Relaxed point defects in Li8TaNb7O24 (R3)

Each is one defect in a periodic cell, named by the atoms that it adds and removes. Nearby atoms may have rearranged, and its site needn't be the most stable one. Unless it was free, the lattice is the bulk crystal's, which may come from another functional.

Mo in place of one Nb atom (Li16MoNb13O48Ta2, atomic moments summing to 0.9 μB), loosely relaxed in r2SCAN:
80
Lattice="-5.1372 -8.8978 0 -10.2743 0 0 0 -5.9319 -9.2493" pbc="T T T"
O -14.407 -13.229 -8.568
O -9.29 -13.202 -8.583
O -11.931 -12.059 -8.568
O -6.821 -12.041 -8.588
O -9.603 -10.329 -8.572
O -4.468 -10.34 -8.579
O -11.847 -8.779 -8.571
O -6.734 -8.796 -8.593
O -9.389 -7.594 -8.552
O -4.248 -7.605 -8.567
O -7.031 -5.887 -8.562
O -1.907 -5.873 -8.609
Ta -10.265 -11.858 -7.658
Nb -5.153 -11.894 -7.664
Nb -7.688 -7.45 -7.711
Nb -2.544 -7.41 -7.673
Li -7.697 -13.359 -7.001
Li -12.831 -13.312 -7.024
Li -10.279 -8.874 -6.982
Li -5.11 -8.908 -6.995
O -13.835 -11.732 -6.259
O -8.707 -11.726 -6.275
O -11.172 -10.567 -6.279
O -6.041 -10.553 -6.273
O -3.238 -8.828 -6.257
O -6.168 -7.283 -6.258
O -11.294 -7.2 -6.275
O -3.491 -6.106 -6.276
O -5.81 -4.381 -6.269
O -0.68 -4.411 -6.288
O -8.39 -8.818 -6.242
O -8.688 -6.083 -6.247
Nb -12.848 -10.377 -5.363
Nb -7.701 -10.363 -5.371
Nb -5.142 -5.939 -5.373
Mo -10.226 -5.907 -5.35
Li -10.278 -11.866 -4.663
Li -5.122 -11.859 -4.683
Li -2.558 -7.409 -4.685
Li -7.69 -7.451 -4.649
O -14.425 -10.242 -3.951
O -9.635 -7.387 -4.023
O -4.475 -7.366 -3.955
O -11.805 -5.788 -3.984
O -6.731 -5.804 -3.961
O -9.38 -4.636 -3.974
O -7.025 -2.899 -3.954
O -1.875 -2.919 -3.971
O -9.276 -10.27 -3.947
O -11.959 -9.078 -3.941
O -6.796 -9.098 -3.936
O -4.236 -4.638 -3.95
Nb -10.275 -8.9 -3.07
Nb -7.707 -4.444 -3.059
Nb -2.55 -4.449 -3.085
Ta -5.126 -8.896 -3.031
Li -12.834 -10.38 -2.374
Li -7.698 -10.362 -2.376
Li -10.27 -5.93 -2.37
Li -5.134 -5.934 -2.374
O -8.709 -8.756 -1.659
O -6.041 -7.604 -1.659
O -6.123 -4.32 -1.655
O -3.443 -3.144 -1.656
O -13.846 -8.764 -1.645
O -11.171 -7.599 -1.646
O -8.395 -5.865 -1.648
O -3.24 -5.875 -1.643
O -11.259 -4.33 -1.645
O -8.603 -3.143 -1.638
O -5.813 -1.442 -1.637
O -0.664 -1.424 -1.642
Nb -5.102 -2.974 -0.751
Nb -12.834 -7.401 -0.748
Nb -7.715 -7.405 -0.744
Nb -10.273 -2.978 -0.744
Li -7.72 -4.47 -0.069
Li -10.263 -8.9 -0.048
Li -5.139 -8.899 -0.021
Li -12.838 -4.47 -0.031

Mo in place of one Nb atom (Li32MoNb27O96Ta4, charge +1), loosely relaxed in r2SCAN:
160
Lattice="0 11.8638 4.6246 10.2743 -5.9319 4.6246 10.2743 5.9319 -4.6246" pbc="T T T"
Nb 7.71 4.449 -3.07
Nb 12.824 4.44 -3.09
Nb 10.276 8.891 -3.067
O 14.423 4.55 -1.654
O 7.028 3.027 -1.631
O 12.161 3.03 -1.632
O 9.285 4.57 -1.635
O 6.813 5.753 -1.634
O 11.953 5.751 -1.636
O 9.592 7.476 -1.633
O 11.845 9.022 -1.629
O 9.38 10.221 -1.648
Nb 12.856 1.499 -0.751
Nb 5.148 5.912 -0.75
Nb 10.278 5.931 -0.758
Nb 15.393 5.873 -0.764
Nb 7.724 10.409 -0.754
Nb 10.272 14.81 -0.753
Nb 2.588 1.499 -0.748
Nb 7.691 1.488 -0.743
Nb 17.966 1.488 -0.745
Nb 12.826 10.386 -0.745
Li 10.289 8.911 -0.053
Li 7.695 4.448 -0.044
Li 12.845 4.443 -0.04
O 3.247 0.046 0.672
O 13.529 0.045 0.661
O 8.393 0.065 0.691
O 18.664 0.062 0.681
O 0.992 1.608 0.674
O 6.134 1.624 0.694
O 11.268 1.605 0.682
O 16.407 1.634 0.682
O 3.483 2.761 0.699
O 8.601 2.788 0.686
O 13.755 2.774 0.682
O 18.876 2.792 0.677
O 5.796 4.496 0.687
O 10.953 4.508 0.69
O 16.071 4.52 0.699
O 3.549 6.056 0.665
O 8.695 6.055 0.681
O 13.857 6.07 0.675
O 6.03 7.238 0.676
O 11.172 7.236 0.679
O 16.396 7.264 0.729
O 8.398 8.961 0.655
O 13.532 8.961 0.682
O 6.134 10.511 0.665
O 11.269 10.525 0.683
O 8.615 11.673 0.683
O 13.748 11.683 0.675
O 10.924 13.393 0.67
O 8.687 14.95 0.666
O 11.149 16.132 0.669
Nb 12.862 -1.5 1.534
Nb 7.713 7.436 1.534
Nb 7.71 -1.476 1.563
Ta 5.144 2.962 1.607
Nb 10.275 2.962 1.564
Ta 15.414 2.963 1.601
Nb 2.575 7.416 1.556
Nb 12.843 7.422 1.557
Mo 17.981 7.415 1.556
Nb 5.143 11.865 1.554
Ta 10.276 11.862 1.601
Nb 15.416 11.864 1.557
Li 12.863 1.498 2.24
Li 5.121 5.933 2.241
Li 2.58 1.483 2.262
Li 7.705 1.49 2.273
Li 17.977 1.492 2.256
Li 10.272 5.932 2.255
Li 15.411 5.91 2.281
Li 7.714 10.392 2.253
Li 12.843 10.389 2.256
Li 10.268 14.822 2.254
O 17.098 8.687 2.946
O 7.022 -2.903 2.996
O 12.167 -2.895 3.002
O 14.418 -1.361 2.981
O 9.278 -1.348 3.019
O 6.821 -0.175 3.026
O 11.966 -0.158 2.967
O 4.488 1.543 3.01
O 9.587 1.548 3.025
O 14.756 1.545 2.976
O 6.699 3.101 3.008
O 11.847 3.084 3.003
O 16.98 3.12 2.975
O 4.235 4.257 2.981
O 9.372 4.264 3.013
O 14.508 4.253 2.979
O 1.89 5.996 2.996
O 7.004 6.004 2.984
O 12.165 5.992 2.988
O 17.328 6.027 2.964
O 4.142 7.541 2.984
O 9.271 7.539 2.99
O 14.434 7.529 2.981
O 19.513 7.549 2.953
O 1.665 8.718 2.99
O 6.813 8.727 2.978
O 11.955 8.718 2.995
O 4.456 10.439 2.989
O 9.612 10.44 2.982
O 14.737 10.429 2.988
O 6.706 11.988 3.001
O 11.838 12.008 2.975
O 16.979 11.986 3.004
O 4.243 13.174 2.984
O 9.369 13.151 2.977
O 14.517 13.166 2.979
Nb 10.331 0.001 3.851
Nb 7.696 4.509 3.861
Nb 12.828 4.456 3.879
Nb 5.143 8.903 3.863
Nb 10.281 8.883 3.877
Nb 15.426 8.89 3.86
Li 7.675 -1.5 4.568
Li 12.853 -1.502 4.584
Li 5.132 3.001 4.574
Li 10.305 2.964 4.568
Li 15.413 2.97 4.583
Li 2.555 7.41 4.575
Li 7.722 7.411 4.584
Li 12.83 7.406 4.572
Li 17.995 7.401 4.588
Li 5.144 11.874 4.579
Li 10.278 11.863 4.587
Li 15.424 11.873 4.576
O 10.937 -1.407 5.309
O 11.147 1.293 5.325
O 8.371 2.918 5.338
O 13.523 3.025 5.305
O 6.152 4.558 5.321
O 11.269 4.588 5.309
O 8.614 5.704 5.319
O 13.743 5.754 5.3
O 5.828 7.47 5.299
O 10.93 7.459 5.303
O 16.106 7.472 5.298
O 3.552 9.014 5.296
O 8.697 9.03 5.306
O 13.84 9.001 5.288
O 6.032 10.203 5.311
O 11.17 10.196 5.309
O 16.311 10.194 5.295
O 8.619 0.183 5.351
Ta 10.284 5.93 6.227
Li 10.294 0.014 6.904
Li 7.698 4.467 6.912
Li 12.842 4.455 6.88
Li 5.144 8.885 6.858
Li 10.274 8.9 6.887
Li 15.421 8.898 6.871
O 9.6 4.502 7.599
O 11.836 6.071 7.604
O 9.367 7.219 7.597
Li 10.271 5.937 9.204

Rh in place of one Nb atom (Li16Nb13O48RhTa2, charge -2), loosely relaxed in r2SCAN:
80
Lattice="-5.1372 -8.8978 0 -10.2743 0 0 0 -5.9319 -9.2493" pbc="T T T"
O -7.078 -5.879 -8.658
O -14.45 -13.219 -8.59
O -9.282 -13.222 -8.573
O -11.931 -12.052 -8.561
O -6.815 -12.035 -8.58
O -9.6 -10.363 -8.582
O -4.434 -10.333 -8.565
O -11.862 -8.772 -8.575
O -6.672 -8.77 -8.624
O -9.373 -7.642 -8.635
O -4.219 -7.57 -8.579
O -1.863 -5.87 -8.577
Nb -5.134 -11.862 -7.697
Nb -2.562 -7.407 -7.694
Ta -10.265 -11.866 -7.649
Rh -7.701 -7.422 -7.528
Li -7.706 -13.338 -6.982
Li -10.211 -8.854 -7.025
Li -5.205 -8.867 -7.038
Li -7.679 -4.521 -7.021
O -13.817 -11.765 -6.261
O -8.717 -11.746 -6.269
O -11.18 -10.554 -6.291
O -6.013 -10.566 -6.256
O -8.344 -8.887 -6.291
O -3.275 -8.851 -6.273
O -6.102 -7.218 -6.319
O -8.669 -6.116 -6.319
O -3.427 -6.106 -6.255
O -5.801 -4.375 -6.263
O -0.7 -4.373 -6.258
O -11.274 -7.312 -6.244
Nb -12.862 -10.375 -5.388
Nb -7.68 -10.381 -5.359
Nb -10.287 -5.923 -5.378
Nb -5.111 -5.942 -5.361
Li -5.162 -11.871 -4.656
Li -7.69 -7.432 -4.749
Li -2.563 -7.385 -4.658
Li -5.103 -2.998 -4.653
O -9.289 -10.257 -3.97
O -14.422 -10.247 -3.958
O -11.942 -9.073 -3.963
O -6.798 -9.074 -3.962
O -9.561 -7.368 -3.967
O -4.48 -7.379 -3.977
O -6.735 -5.821 -3.98
O -9.369 -4.634 -3.969
O -7.01 -2.911 -3.962
O -11.838 -5.799 -3.931
O -4.238 -4.646 -3.927
O -1.906 -2.915 -3.936
Nb -10.267 -8.885 -3.075
Nb -7.69 -4.451 -3.073
Ta -5.136 -8.904 -3.025
Nb -2.566 -4.456 -2.952
Li -12.844 -10.371 -2.351
Li -10.307 -5.885 -2.37
Li -5.08 -5.932 -2.362
Li -2.582 -1.542 -2.361
O -13.859 -8.748 -1.693
O -11.127 -7.59 -1.66
O -6.049 -7.591 -1.673
O -8.403 -5.894 -1.655
O -6.138 -4.368 -1.656
O -8.593 -3.165 -1.676
O -5.808 -1.423 -1.671
O -0.685 -1.403 -1.67
O -8.676 -8.791 -1.646
O -3.23 -5.896 -1.617
O -11.258 -4.299 -1.62
O -3.494 -3.158 -1.617
Nb -7.724 -7.412 -0.756
Nb -12.769 -7.495 -0.679
Nb -5.249 -2.964 -0.691
Nb -10.206 -2.893 -0.679
Li -2.555 -4.463 -0.098
Li -7.72 -4.407 -0.018
Li -10.218 -0.022 -0.014
Li -5.172 -0.034 -0.026

Rh in place of one Nb atom (Li16Nb13O48RhTa2, atomic moments summing to 1.9 μB), loosely relaxed in r2SCAN:
80
Lattice="-5.1372 -8.8978 0 -10.2743 0 0 0 -5.9319 -9.2493" pbc="T T T"
O -14.44 -13.224 -8.582
O -9.274 -13.21 -8.565
O -11.921 -12.08 -8.557
O -6.815 -12.04 -8.568
O -9.625 -10.33 -8.604
O -11.869 -8.772 -8.589
O -6.706 -8.786 -8.57
O -9.404 -7.6 -8.572
O -4.241 -7.59 -8.574
O -7.051 -5.908 -8.58
O -1.872 -5.873 -8.58
O -4.455 -10.322 -8.547
Nb -5.137 -11.88 -7.695
Nb -7.732 -7.465 -7.656
Nb -2.561 -7.405 -7.698
Ta -10.231 -11.844 -7.633
Li -12.818 -13.344 -7.001
Li -10.259 -8.923 -6.982
Li -5.149 -8.872 -6.989
Li -7.707 -13.302 -6.944
O -8.696 -11.676 -6.289
O -11.199 -10.571 -6.291
O -6.137 -10.528 -6.258
O -8.377 -8.855 -6.279
O -3.256 -8.832 -6.257
O -11.263 -7.293 -6.258
O -6.116 -7.277 -6.272
O -8.609 -6.107 -6.265
O -3.449 -6.104 -6.255
O -5.776 -4.375 -6.26
O -13.878 -11.728 -6.245
O -0.69 -4.375 -6.248
Nb -12.864 -10.367 -5.371
Nb -10.279 -5.925 -5.38
Nb -5.123 -5.946 -5.37
Rh -7.677 -10.354 -5.268
Li -10.248 -11.86 -4.684
Li -5.146 -11.851 -4.663
Li -7.688 -7.455 -4.707
Li -2.576 -7.416 -4.674
O -14.425 -10.233 -3.952
O -9.236 -10.233 -4.021
O -11.932 -9.086 -3.953
O -6.788 -9.086 -3.981
O -9.58 -7.361 -3.957
O -6.726 -5.81 -3.962
O -7.018 -2.909 -3.958
O -1.917 -2.931 -4.02
O -4.467 -7.356 -3.944
O -11.847 -5.819 -3.941
O -9.383 -4.628 -3.939
O -4.255 -4.63 -3.925
Nb -10.255 -8.89 -3.076
Nb -7.696 -4.448 -3.073
Nb -2.572 -4.449 -3.069
Ta -5.134 -8.889 -3.03
Li -12.841 -10.367 -2.367
Li -7.691 -10.38 -2.386
Li -10.278 -5.914 -2.371
Li -5.128 -5.941 -2.369
O -13.853 -8.754 -1.65
O -11.158 -7.607 -1.66
O -6.059 -7.61 -1.67
O -11.277 -4.307 -1.659
O -5.802 -1.441 -1.663
O -0.674 -1.42 -1.665
O -8.697 -8.788 -1.639
O -8.393 -5.875 -1.634
O -3.238 -5.884 -1.622
O -6.126 -4.335 -1.63
O -8.598 -3.138 -1.641
O -3.464 -3.14 -1.649
Nb -10.266 -2.968 -0.752
Nb -5.134 -2.971 -0.753
Nb -12.806 -7.41 -0.729
Nb -7.733 -7.41 -0.743
Li -5.129 -8.904 -0.053
Li -10.286 -8.898 -0.021
Li -12.821 -4.478 -0.03
Li -7.718 -4.449 -0.033

Rh in place of one Nb atom (Li16Nb13O48RhTa2, charge +2, atomic moments summing to 1.9 μB), loosely relaxed in r2SCAN:
80
Lattice="-5.1372 -8.8978 0 -10.2743 0 0 0 -5.9319 -9.2493" pbc="T T T"
Li -10.277 -5.935 -9.245
O -9.275 -13.204 -8.572
O -11.931 -12.068 -8.56
O -6.79 -12.058 -8.55
O -9.606 -10.328 -8.57
O -4.422 -10.31 -8.627
O -11.856 -8.763 -8.557
O -6.711 -8.814 -8.624
O -4.273 -7.592 -8.609
O -7.031 -5.895 -8.554
O -14.419 -13.247 -8.502
O -9.392 -7.596 -8.518
O -1.886 -5.871 -8.546
Ta -10.266 -11.86 -7.657
Nb -5.104 -11.79 -7.719
Nb -7.664 -7.477 -7.72
Nb -2.623 -7.413 -7.727
Li -7.754 -13.366 -7.021
Li -12.82 -13.272 -6.999
Li -10.234 -8.927 -6.991
Li -5.123 -8.888 -6.959
O -8.708 -11.726 -6.271
O -11.18 -10.583 -6.279
O -6.027 -10.596 -6.281
O -3.208 -8.811 -6.262
O -6.179 -7.273 -6.262
O -8.714 -6.012 -6.275
O -5.785 -4.389 -6.268
O -13.879 -11.732 -6.236
O -8.359 -8.814 -6.238
O -11.16 -7.234 -6.24
O -3.444 -6.146 -6.245
O -0.692 -4.532 -6.226
Nb -12.847 -10.377 -5.37
Nb -7.699 -10.375 -5.369
Nb -5.133 -5.935 -5.366
Rh -10.313 -5.928 -5.252
Li -10.269 -11.865 -4.685
Li -15.371 -11.818 -4.64
Li -7.659 -7.491 -4.631
Li -2.634 -7.429 -4.648
O -9.273 -10.248 -3.955
O -11.929 -9.055 -3.979
O -9.601 -7.327 -4.024
O -11.835 -5.832 -4.005
O -6.765 -5.809 -4.002
O -9.403 -4.659 -4.009
O -1.867 -2.963 -3.999
O -7.028 -2.907 -3.955
O -14.393 -10.221 -3.936
O -6.785 -9.139 -3.929
O -4.508 -7.362 -3.938
O -4.24 -4.656 -3.943
Nb -10.272 -8.888 -3.082
Nb -7.706 -4.447 -3.079
Nb -2.572 -4.437 -3.055
Ta -5.13 -8.899 -3.006
Li -12.876 -10.378 -2.379
Li -7.688 -10.335 -2.371
Li -5.118 -5.966 -2.368
Li -10.256 -5.927 -2.308
O -11.18 -7.595 -1.659
O -6.119 -4.34 -1.683
O -8.619 -3.158 -1.66
O -3.457 -3.121 -1.696
O -5.837 -1.425 -1.683
O -13.852 -8.767 -1.624
O -8.713 -8.751 -1.649
O -6.04 -7.61 -1.643
O -8.379 -5.865 -1.639
O -3.233 -5.882 -1.63
O -11.269 -4.327 -1.644
O -0.667 -1.424 -1.627
Nb -5.141 -2.956 -0.831
Nb -12.829 -7.415 -0.729
Nb -7.713 -7.404 -0.744
Nb -10.275 -2.975 -0.736
Li -7.735 -4.487 -0.056
Li -10.268 -8.859 -0.044
Li -12.792 -4.475 -0.036

Rh in place of one Nb atom (Li16Nb13O48RhTa2, charge +4, atomic moments summing to 1.9 μB), loosely relaxed in r2SCAN:
80
Lattice="-5.1372 -8.8978 0 -10.2743 0 0 0 -5.9319 -9.2493" pbc="T T T"
Li -15.396 -14.811 -9.237
Li -10.292 -14.735 -9.218
O -14.393 -13.132 -8.68
O -4.335 -10.237 -8.685
O -6.708 -8.892 -8.662
O -9.254 -13.188 -8.567
O -11.895 -12.075 -8.609
O -9.606 -10.306 -8.574
O -4.295 -7.555 -8.625
O -7.083 -5.889 -8.554
O -6.752 -12.085 -8.505
O -11.853 -8.735 -8.537
O -9.389 -7.573 -8.494
O -1.862 -5.859 -8.478
Nb -5.036 -11.72 -7.811
Nb -7.62 -7.538 -7.791
Ta -10.257 -11.836 -7.669
Nb -2.668 -7.424 -7.718
Li -7.864 -13.356 -7.102
Li -12.75 -13.21 -7.145
Li -10.226 -8.92 -7.01
Li -5.135 -8.866 -6.762
O -9.251 -5.541 -6.455
O -10.383 -4.855 -6.492
O -13.872 -11.721 -6.297
O -8.71 -11.721 -6.279
O -11.175 -10.575 -6.288
O -6.022 -10.63 -6.312
O -3.225 -8.807 -6.252
O -6.256 -7.218 -6.28
O -5.805 -4.365 -6.285
O -8.349 -8.767 -6.239
O -3.464 -6.134 -6.238
O -11.198 -7.344 -6.031
Nb -12.838 -10.389 -5.381
Nb -7.693 -10.365 -5.402
Nb -5.153 -5.902 -5.375
Rh -10.423 -6.165 -4.874
Li -10.289 -11.867 -4.717
Li -2.744 -7.508 -4.659
Li -15.344 -11.788 -4.581
Li -7.557 -7.55 -4.577
O -1.832 -3.05 -4.095
O -9.255 -10.268 -3.951
O -14.375 -10.211 -3.958
O -11.888 -9.052 -4.002
O -4.569 -7.356 -3.971
O -6.812 -5.798 -4.027
O -4.254 -4.64 -3.954
O -7.076 -2.929 -3.965
O -6.77 -9.205 -3.942
O -9.468 -7.381 -3.878
O -11.939 -5.996 -3.852
O -9.516 -4.725 -3.899
Nb -7.73 -4.475 -3.061
Nb -10.32 -9.051 -2.969
Ta -5.118 -8.899 -3.012
Nb -2.647 -4.329 -2.992
Li -12.937 -10.427 -2.397
Li -7.645 -10.267 -2.376
Li -5.113 -5.992 -2.398
Li -10.242 -5.89 -1.965
O -13.819 -8.779 -1.684
O -11.129 -7.607 -1.654
O -6.026 -7.62 -1.653
O -3.23 -5.863 -1.683
O -6.086 -4.338 -1.726
O -8.634 -3.167 -1.658
O -3.459 -3.031 -1.743
O -5.908 -1.448 -1.651
O -8.691 -8.777 -1.63
O -8.32 -5.862 -1.582
O -11.312 -4.281 -1.615
O -0.66 -1.4 -1.629
Nb -12.833 -7.401 -0.802
Nb -5.146 -3.007 -0.813
Nb -7.678 -7.441 -0.727
Nb -10.276 -2.941 -0.723
Li -7.772 -4.552 -0.044
Li -12.698 -4.471 -0.005

Rh in place of one Nb atom (Li16Nb13O48RhTa2, charge -3, atomic moments summing to 1 μB), loosely relaxed in r2SCAN:
80
Lattice="-5.1372 -8.8978 0 -10.2743 0 0 0 -5.9319 -9.2493" pbc="T T T"
O -14.401 -13.246 -8.609
O -9.304 -13.21 -8.589
O -11.929 -12.037 -8.584
O -6.83 -12.02 -8.61
O -9.588 -10.35 -8.587
O -4.481 -10.341 -8.557
O -11.84 -8.801 -8.613
O -9.387 -7.608 -8.607
O -6.991 -5.857 -8.602
O -1.892 -5.863 -8.622
O -6.73 -8.745 -8.546
O -4.225 -7.604 -8.549
Ta -10.273 -11.859 -7.662
Nb -5.17 -11.98 -7.61
Nb -2.455 -7.414 -7.6
Nb -7.767 -7.314 -7.629
Li -5.132 -8.906 -7.058
Li -10.278 -8.86 -6.969
Li -2.537 -4.471 -6.951
Li -7.744 -4.463 -6.949
O -13.815 -11.736 -6.277
O -8.704 -11.746 -6.28
O -11.165 -10.571 -6.289
O -6.038 -10.538 -6.259
O -8.409 -8.871 -6.274
O -3.271 -8.859 -6.27
O -11.314 -7.338 -6.299
O -6.117 -7.308 -6.258
O -8.591 -6.152 -6.317
O -3.476 -6.085 -6.265
O -5.81 -4.392 -6.282
O -0.687 -4.346 -6.314
Nb -7.698 -10.365 -5.375
Nb -5.143 -5.951 -5.365
Nb -12.844 -10.373 -5.349
Rh -10.274 -5.939 -5.208
Li -12.758 -7.402 -4.712
Li -7.764 -7.369 -4.702
Li -10.287 -3.047 -4.713
Li -10.277 -11.873 -4.648
O -14.443 -10.254 -3.96
O -9.27 -10.296 -3.954
O -11.966 -9.084 -3.951
O -6.796 -9.069 -3.956
O -9.594 -7.41 -3.961
O -4.44 -7.383 -3.962
O -11.881 -5.758 -3.984
O -6.701 -5.827 -3.962
O -7.004 -2.902 -3.963
O -9.348 -4.569 -3.944
O -4.272 -4.628 -3.938
O -1.882 -2.904 -3.947
Nb -2.578 -4.439 -3.059
Nb -10.262 -8.924 -3.049
Ta -5.132 -8.895 -3.045
Nb -7.702 -4.455 -3.049
Li -10.261 -5.93 -2.474
Li -12.79 -10.397 -2.357
Li -5.161 -5.882 -2.352
Li -7.728 -10.399 -2.348
O -13.833 -8.774 -1.666
O -8.685 -8.747 -1.663
O -11.173 -7.561 -1.666
O -6.024 -7.602 -1.669
O -8.401 -5.887 -1.669
O -11.25 -4.355 -1.653
O -0.673 -1.424 -1.666
O -3.262 -5.886 -1.647
O -6.15 -4.295 -1.614
O -3.461 -3.162 -1.623
O -8.608 -3.13 -1.639
O -5.8 -1.412 -1.61
Nb -12.822 -7.408 -0.753
Nb -7.697 -7.4 -0.722
Nb -10.29 -2.987 -0.749
Nb -5.127 -2.961 -0.624
Li -5.136 -8.907 -0.025
Li -7.669 -4.395 -0.045
Li -2.625 -4.442 -0.031
Li -5.098 -0.053 -0.038

Rh in place of one Nb atom (Li16Nb13O48RhTa2, charge -1, atomic moments summing to 1 μB), loosely relaxed in r2SCAN:
80
Lattice="-5.1372 -8.8978 0 -10.2743 0 0 0 -5.9319 -9.2493" pbc="T T T"
O -14.434 -13.194 -8.553
O -9.276 -13.224 -8.587
O -11.909 -12.074 -8.552
O -6.81 -12.045 -8.604
O -9.627 -10.326 -8.612
O -4.437 -10.307 -8.575
O -11.877 -8.771 -8.597
O -6.709 -8.787 -8.592
O -9.411 -7.593 -8.578
O -4.244 -7.582 -8.576
O -7.054 -5.911 -8.562
O -1.872 -5.879 -8.584
Nb -5.181 -11.81 -7.662
Nb -2.566 -7.407 -7.697
Ta -10.191 -11.85 -7.608
Nb -7.739 -7.492 -7.648
Li -12.836 -13.353 -7.018
Li -7.705 -13.294 -6.952
Li -10.251 -8.93 -6.96
Li -5.168 -8.903 -6.952
O -8.714 -11.698 -6.334
O -11.202 -10.562 -6.297
O -6.061 -10.564 -6.285
O -8.363 -8.853 -6.295
O -3.258 -8.832 -6.258
O -11.261 -7.304 -6.259
O -6.107 -7.283 -6.276
O -8.606 -6.114 -6.259
O -3.45 -6.102 -6.259
O -5.791 -4.389 -6.264
O -0.696 -4.409 -6.268
O -13.855 -11.738 -6.24
Nb -12.861 -10.373 -5.373
Nb -10.278 -5.927 -5.383
Nb -5.127 -5.948 -5.37
Rh -7.686 -10.357 -5.25
Li -10.211 -11.852 -4.694
Li -5.169 -11.817 -4.688
Li -7.699 -7.489 -4.7
Li -2.577 -7.418 -4.669
O -9.266 -10.224 -4.005
O -11.944 -9.079 -3.951
O -6.757 -9.082 -3.973
O -6.734 -5.814 -3.967
O -9.385 -4.613 -3.951
O -7.004 -2.913 -3.96
O -1.927 -2.936 -4.021
O -14.405 -10.238 -3.934
O -9.586 -7.353 -3.941
O -4.458 -7.351 -3.942
O -11.849 -5.822 -3.944
O -4.258 -4.633 -3.925
Nb -10.269 -8.89 -3.068
Nb -2.569 -4.452 -3.066
Nb -7.7 -4.444 -3.081
Ta -5.125 -8.889 -3.025
Li -7.689 -10.369 -2.416
Li -12.85 -10.35 -2.355
Li -10.289 -5.934 -2.362
Li -5.114 -5.941 -2.359
O -6.056 -7.608 -1.67
O -11.271 -4.307 -1.664
O -3.462 -3.123 -1.662
O -5.813 -1.439 -1.657
O -0.676 -1.426 -1.669
O -8.692 -8.795 -1.645
O -13.855 -8.747 -1.625
O -11.172 -7.613 -1.639
O -8.394 -5.875 -1.645
O -3.235 -5.87 -1.619
O -6.123 -4.332 -1.641
O -8.597 -3.139 -1.643
Nb -5.128 -2.97 -0.757
Nb -12.823 -7.396 -0.678
Nb -7.736 -7.415 -0.749
Nb -10.266 -2.966 -0.747
Li -10.312 -8.891 -0.023
Li -5.112 -8.867 -0.027
Li -12.813 -4.495 -0.028
Li -7.722 -4.452 -0.047

Rh in place of one Nb atom (Li16Nb13O48RhTa2, charge +1, atomic moments summing to 2.8 μB), loosely relaxed in r2SCAN:
80
Lattice="-5.1372 -8.8978 0 -10.2743 0 0 0 -5.9319 -9.2493" pbc="T T T"
O -14.399 -13.223 -8.57
O -9.273 -13.209 -8.569
O -11.931 -12.112 -8.562
O -6.803 -12.05 -8.575
O -9.622 -10.328 -8.568
O -4.474 -10.306 -8.574
O -11.822 -8.757 -8.579
O -6.793 -8.727 -8.559
O -9.297 -7.565 -8.554
O -4.247 -7.615 -8.561
O -7.035 -5.99 -8.578
O -1.879 -5.873 -8.572
Nb -5.136 -11.865 -7.692
Nb -2.561 -7.404 -7.688
Ta -10.26 -11.871 -7.649
Rh -7.703 -7.416 -7.612
Li -12.844 -13.331 -6.983
Li -7.704 -13.341 -7.005
Li -10.275 -8.916 -6.996
Li -5.12 -8.886 -6.993
O -13.847 -11.738 -6.25
O -8.713 -11.723 -6.271
O -11.185 -10.59 -6.282
O -6.042 -10.545 -6.288
O -8.364 -8.82 -6.32
O -3.238 -8.836 -6.258
O -11.246 -7.296 -6.275
O -6.153 -7.281 -6.332
O -8.6 -6.133 -6.341
O -3.462 -6.12 -6.263
O -5.804 -4.407 -6.282
O -0.672 -4.393 -6.261
Nb -12.859 -10.375 -5.364
Nb -7.689 -10.358 -5.38
Nb -5.136 -5.953 -5.379
Nb -10.264 -5.936 -5.389
Li -15.382 -11.863 -4.675
Li -10.271 -11.854 -4.67
Li -7.688 -7.43 -4.651
Li -2.587 -7.433 -4.677
O -9.278 -10.242 -3.971
O -9.58 -7.36 -3.959
O -4.49 -7.379 -3.968
O -11.853 -5.82 -3.975
O -6.716 -5.81 -3.963
O -9.363 -4.645 -3.962
O -4.248 -4.633 -3.965
O -1.878 -2.923 -3.987
O -14.416 -10.245 -3.94
O -11.942 -9.079 -3.944
O -6.795 -9.105 -3.948
O -7.014 -2.908 -3.941
Nb -10.273 -8.89 -3.066
Nb -2.563 -4.45 -3.113
Nb -7.691 -4.445 -3.064
Ta -5.131 -8.904 -3.026
Li -7.69 -10.365 -2.369
Li -10.261 -5.937 -2.368
Li -5.15 -5.937 -2.371
Li -12.843 -10.374 -2.344
O -6.042 -7.61 -1.661
O -3.257 -5.869 -1.651
O -11.27 -4.338 -1.655
O -3.46 -3.136 -1.673
O -13.849 -8.767 -1.631
O -8.699 -8.786 -1.63
O -11.174 -7.601 -1.629
O -8.388 -5.875 -1.636
O -6.133 -4.322 -1.613
O -8.594 -3.149 -1.619
O -5.823 -1.421 -1.614
O -0.654 -1.429 -1.628
Nb -12.848 -7.375 -0.762
Nb -7.721 -7.412 -0.754
Nb -10.278 -3.01 -0.759
Nb -5.103 -2.96 -0.769
Li -15.391 -8.882 -0.024
Li -10.243 -8.913 -0.039
Li -12.822 -4.46 -0.035
Li -7.741 -4.464 -0.044
